Relaxed surfaces of SrY2O4 (Pnma)

Miller indices refer to the conventional cell with roughly a = 10.1 Å, b = 3.4 Å, c = 11.9 Å. A slab's termination, or an adsorbate's site, needn't be the most stable one. Unless it was free, the lattice is the bulk crystal's, which may come from another functional.

A (001) slab with F added as an adsorbate (1 F, 32 O, 8 Sr and 16 Y atoms, net moment 1 μB), relaxed in r2SCAN with the first 40 atoms held:
57
Lattice="6.8185 0 0 0 10.0724 0 0 0 26.5127" pbc="T T F"
O 2.557 9.911 6.73
O 5.966 9.911 6.73
O 0.852 2.929 7.307
O 4.262 2.929 7.307
Sr 2.557 7.714 7.46
Sr 5.966 7.714 7.46
Y 0.852 0.75 7.688
Y 4.262 0.75 7.688
Y 2.557 4.179 7.733
Y 5.966 4.179 7.733
O 0.852 5.837 7.826
O 4.262 5.837 7.826
O 0.852 8.684 8.998
O 4.262 8.684 8.998
O 2.557 1.245 9.378
O 5.966 1.245 9.378
O 2.557 4.401 9.86
O 5.966 4.401 9.86
Y 0.852 5.941 10.313
Y 4.262 5.941 10.313
Y 2.557 9.361 10.473
Y 5.966 9.361 10.473
Sr 0.852 2.544 10.741
Sr 4.262 2.544 10.741
O 2.557 7.178 11.168
O 5.966 7.178 11.168
O 0.852 9.916 11.765
O 4.262 9.916 11.765
O 0.852 4.88 12.248
O 4.262 4.88 12.248
O 2.557 2.142 12.845
O 5.966 2.142 12.845
Sr 0.852 7.58 13.272
Sr 4.262 7.58 13.272
Y 2.557 4.325 13.539
Y 5.966 4.325 13.539
Y 0.852 0.905 13.699
Y 4.262 0.905 13.699
O 2.557 9.437 14.153
O 5.966 9.437 14.153
O 2.557 6.289 14.641
O 5.966 6.255 14.673
O 0.848 3.771 15.072
O 4.267 3.771 15.071
O 0.941 0.897 16.008
O 4.174 0.898 16.008
Y 0.906 5.876 16.257
Y 4.209 5.876 16.257
Y 2.557 9.317 16.258
Y 5.967 9.342 16.421
Sr 2.558 2.733 16.575
O 0.855 8.012 16.638
O 4.26 8.012 16.637
Sr 5.967 2.521 16.676
O 5.967 4.879 17.315
O 2.558 4.99 17.305
F 5.967 0.65 18.155

A (001) slab with F added as an adsorbate (1 F, 32 O, 8 Sr and 16 Y atoms, net moment 1 μB), relaxed in r2SCAN with the first 40 atoms held:
57
Lattice="6.8185 0 0 0 10.0724 0 0 0 26.5127" pbc="T T F"
O 2.557 9.911 6.73
O 5.966 9.911 6.73
O 0.852 2.929 7.307
O 4.262 2.929 7.307
Sr 2.557 7.714 7.46
Sr 5.966 7.714 7.46
Y 0.852 0.75 7.688
Y 4.262 0.75 7.688
Y 2.557 4.179 7.733
Y 5.966 4.179 7.733
O 0.852 5.837 7.826
O 4.262 5.837 7.826
O 0.852 8.684 8.998
O 4.262 8.684 8.998
O 2.557 1.245 9.378
O 5.966 1.245 9.378
O 2.557 4.401 9.86
O 5.966 4.401 9.86
Y 0.852 5.941 10.313
Y 4.262 5.941 10.313
Y 2.557 9.361 10.473
Y 5.966 9.361 10.473
Sr 0.852 2.544 10.741
Sr 4.262 2.544 10.741
O 2.557 7.178 11.168
O 5.966 7.178 11.168
O 0.852 9.916 11.765
O 4.262 9.916 11.765
O 0.852 4.88 12.248
O 4.262 4.88 12.248
O 2.557 2.142 12.845
O 5.966 2.142 12.845
Sr 0.852 7.58 13.272
Sr 4.262 7.58 13.272
Y 2.557 4.325 13.539
Y 5.966 4.325 13.539
Y 0.852 0.905 13.699
Y 4.262 0.905 13.699
O 2.557 9.437 14.153
O 5.966 9.437 14.153
O 5.977 6.302 14.617
O 2.547 6.291 14.655
O 0.859 3.768 15.075
O 4.247 3.786 15.06
O 0.862 0.798 15.989
O 4.259 0.847 16.169
Y 4.331 5.874 16.227
Y 0.791 5.867 16.262
Y 2.553 9.266 16.269
Y 5.975 9.321 16.281
O 4.278 8.014 16.616
Sr 2.493 2.607 16.696
O 0.842 8.008 16.668
Sr 6.026 2.733 16.792
O 2.585 4.974 17.3
O 5.952 5.054 17.301
F 0.901 2.395 18.358

A (001) slab with F added as an adsorbate (1 F, 32 O, 8 Sr and 16 Y atoms, net moment 1 μB), relaxed in r2SCAN with the first 40 atoms held:
57
Lattice="6.8185 0 0 0 10.0724 0 0 0 26.5127" pbc="T T F"
O 2.557 9.911 6.73
O 5.966 9.911 6.73
O 0.852 2.929 7.307
O 4.262 2.929 7.307
Sr 2.557 7.714 7.46
Sr 5.966 7.714 7.46
Y 0.852 0.75 7.688
Y 4.262 0.75 7.688
Y 2.557 4.179 7.733
Y 5.966 4.179 7.733
O 0.852 5.837 7.826
O 4.262 5.837 7.826
O 0.852 8.684 8.998
O 4.262 8.684 8.998
O 2.557 1.245 9.378
O 5.966 1.245 9.378
O 2.557 4.401 9.86
O 5.966 4.401 9.86
Y 0.852 5.941 10.313
Y 4.262 5.941 10.313
Y 2.557 9.361 10.473
Y 5.966 9.361 10.473
Sr 0.852 2.544 10.741
Sr 4.262 2.544 10.741
O 2.557 7.178 11.168
O 5.966 7.178 11.168
O 0.852 9.916 11.765
O 4.262 9.916 11.765
O 0.852 4.88 12.248
O 4.262 4.88 12.248
O 2.557 2.142 12.845
O 5.966 2.142 12.845
Sr 0.852 7.58 13.272
Sr 4.262 7.58 13.272
Y 2.557 4.325 13.539
Y 5.966 4.325 13.539
Y 0.852 0.905 13.699
Y 4.262 0.905 13.699
O 2.557 9.437 14.153
O 5.966 9.437 14.153
O 2.522 6.248 14.623
O 6 6.249 14.623
O 0.852 3.656 15.025
O 4.262 3.739 15.043
O 4.263 0.944 15.978
O 4.263 7.856 16.027
O 0.853 0.821 16.204
Y 4.26 5.67 16.295
Y 0.853 5.826 16.343
Y 2.59 9.288 16.343
Y 5.932 9.289 16.344
Sr 2.546 2.678 16.572
Sr 5.977 2.678 16.572
O 0.852 8.011 16.674
O 2.543 4.889 17.301
O 5.98 4.89 17.3
F 4.259 9.323 17.982

A (001) slab (32 O, 8 Sr and 16 Y atoms), relaxed in HSE06+D4 with the first 40 atoms held:
56
Lattice="6.8185 0 0 0 10.0724 0 0 0 26.5127" pbc="T T F"
O 2.557 9.911 6.73
O 5.966 9.911 6.73
O 0.852 2.929 7.307
O 4.262 2.929 7.307
Sr 2.557 7.714 7.46
Sr 5.966 7.714 7.46
Y 0.852 0.75 7.688
Y 4.262 0.75 7.688
Y 2.557 4.179 7.733
Y 5.966 4.179 7.733
O 0.852 5.837 7.826
O 4.262 5.837 7.826
O 0.852 8.684 8.998
O 4.262 8.684 8.998
O 2.557 1.245 9.378
O 5.966 1.245 9.378
O 2.557 4.401 9.86
O 5.966 4.401 9.86
Y 0.852 5.941 10.313
Y 4.262 5.941 10.313
Y 2.557 9.361 10.473
Y 5.966 9.361 10.473
Sr 0.852 2.544 10.741
Sr 4.262 2.544 10.741
O 2.557 7.178 11.168
O 5.966 7.178 11.168
O 0.852 9.916 11.765
O 4.262 9.916 11.765
O 0.852 4.88 12.248
O 4.262 4.88 12.248
O 2.557 2.142 12.845
O 5.966 2.142 12.845
Sr 0.852 7.58 13.272
Sr 4.262 7.58 13.272
Y 2.557 4.325 13.539
Y 5.966 4.325 13.539
Y 0.852 0.905 13.699
Y 4.262 0.905 13.699
O 2.557 9.437 14.153
O 5.966 9.437 14.153
O 2.557 6.279 14.612
O 5.966 6.279 14.612
O 0.852 3.662 15.002
O 4.262 3.662 15.002
O 0.852 0.811 16.163
O 4.262 0.811 16.163
Y 0.852 5.793 16.291
Y 4.262 5.793 16.291
Y 2.557 9.223 16.259
Y 5.966 9.223 16.259
Sr 2.557 2.693 16.522
Sr 5.966 2.693 16.522
O 0.852 7.975 16.656
O 4.262 7.975 16.656
O 2.557 4.884 17.238
O 5.966 4.884 17.238

A (001) slab with F added as an adsorbate (1 F, 32 O, 8 Sr and 16 Y atoms, net moment 1 μB), relaxed in HSE06+D4 with the first 40 atoms held:
57
Lattice="6.8185 0 0 0 10.0724 0 0 0 26.5127" pbc="T T F"
O 2.557 9.911 6.73
O 5.966 9.911 6.73
O 0.852 2.929 7.307
O 4.262 2.929 7.307
Sr 2.557 7.714 7.46
Sr 5.966 7.714 7.46
Y 0.852 0.75 7.688
Y 4.262 0.75 7.688
Y 2.557 4.179 7.733
Y 5.966 4.179 7.733
O 0.852 5.837 7.826
O 4.262 5.837 7.826
O 0.852 8.684 8.998
O 4.262 8.684 8.998
O 2.557 1.245 9.378
O 5.966 1.245 9.378
O 2.557 4.401 9.86
O 5.966 4.401 9.86
Y 0.852 5.941 10.313
Y 4.262 5.941 10.313
Y 2.557 9.361 10.473
Y 5.966 9.361 10.473
Sr 0.852 2.544 10.741
Sr 4.262 2.544 10.741
O 2.557 7.178 11.168
O 5.966 7.178 11.168
O 0.852 9.916 11.765
O 4.262 9.916 11.765
O 0.852 4.88 12.248
O 4.262 4.88 12.248
O 2.557 2.142 12.845
O 5.966 2.142 12.845
Sr 0.852 7.58 13.272
Sr 4.262 7.58 13.272
Y 2.557 4.325 13.539
Y 5.966 4.325 13.539
Y 0.852 0.905 13.699
Y 4.262 0.905 13.699
O 2.557 9.437 14.153
O 5.966 9.437 14.153
O 2.557 6.287 14.63
O 5.966 6.246 14.67
O 0.842 3.789 15.069
O 4.272 3.79 15.068
O 0.943 0.906 15.986
O 4.173 0.907 15.986
Y 0.922 5.886 16.217
Y 4.193 5.886 16.217
Y 2.557 9.328 16.239
Y 5.967 9.33 16.387
Sr 2.558 2.757 16.538
Sr 5.967 2.501 16.636
O 0.859 8.018 16.6
O 4.256 8.018 16.599
O 5.967 4.87 17.335
O 2.558 5.003 17.26
F 5.967 0.644 18.12
